Relaxed surfaces of AgRhO2 (R-3m)

Miller indices refer to the conventional cell with roughly a = 3.1 Å, c = 18.6 Å. A slab's termination, or an adsorbate's site, needn't be the most stable one. Unless it was free, the lattice is the bulk crystal's, which may come from another functional.

A (01-12) slab (3 Ag, 6 O and 3 Rh atoms), relaxed in RPBE:
12
Lattice="3.1385 0 0 0 6.6105 0 0 0 20.8166" pbc="T T F"
O 0 3.067 7.322
Rh 1.569 1.911 7.831
Ag 0 5.109 7.893
O 0 0.608 8.36
O 1.569 2.25 9.802
Rh 0 1.07 10.408
Ag 1.569 4.375 10.408
O 1.569 6.501 11.015
O 0 1.532 12.457
Ag 0 3.641 12.924
Rh 1.569 0.23 12.986
O 0 5.683 13.495

A (01-12) slab with H added as an adsorbate (6 Ag, 1 H, 12 O and 6 Rh atoms, net moment 1 μB), relaxed in RPBE with the first 14 atoms held:
25
Lattice="6.277 0 0 0 6.6105 0 0 0 20.8166" pbc="T T F"
O 0 3.067 6.072
O 3.138 3.067 6.072
Rh 1.569 1.911 6.581
Rh 4.708 1.911 6.581
Ag 0 5.109 6.643
Ag 3.138 5.109 6.643
O 0 0.608 7.11
O 3.138 0.608 7.11
O 1.569 2.25 8.552
O 4.708 2.25 8.552
Rh 0 1.07 9.158
Rh 3.138 1.07 9.158
Ag 1.569 4.375 9.158
Ag 4.708 4.375 9.158
O 1.558 6.497 9.777
O 4.718 6.495 9.774
O 0 1.568 11.195
O 3.139 1.608 11.2
Ag 0 3.632 11.667
Ag 3.138 3.788 11.689
Rh 1.619 0.384 11.83
Rh 4.658 0.385 11.832
O 0 5.703 12.445
O 3.138 5.838 12.413
H 0.002 5.638 13.414

A (01-12) slab with H added as an adsorbate (6 Ag, 1 H, 12 O and 6 Rh atoms, net moment 0.2 μB), relaxed in RPBE with the first 14 atoms held:
25
Lattice="6.277 0 0 0 6.6105 0 0 0 20.8166" pbc="T T F"
O 0 3.067 6.072
O 3.138 3.067 6.072
Rh 1.569 1.911 6.581
Rh 4.708 1.911 6.581
Ag 0 5.109 6.643
Ag 3.138 5.109 6.643
O 0 0.608 7.11
O 3.138 0.608 7.11
O 1.569 2.25 8.552
O 4.708 2.25 8.552
Rh 0 1.07 9.158
Rh 3.138 1.07 9.158
Ag 1.569 4.375 9.158
Ag 4.708 4.375 9.158
O 1.569 6.462 9.666
O 4.708 6.509 9.759
O 0.018 1.539 11.22
O 3.121 1.538 11.22
Rh 4.708 0.245 11.734
Ag 0.012 3.676 11.691
Ag 3.127 3.675 11.69
Rh 1.569 0.311 11.861
O 3.156 5.733 12.276
O 6.26 5.733 12.277
H 1.57 0.808 13.334
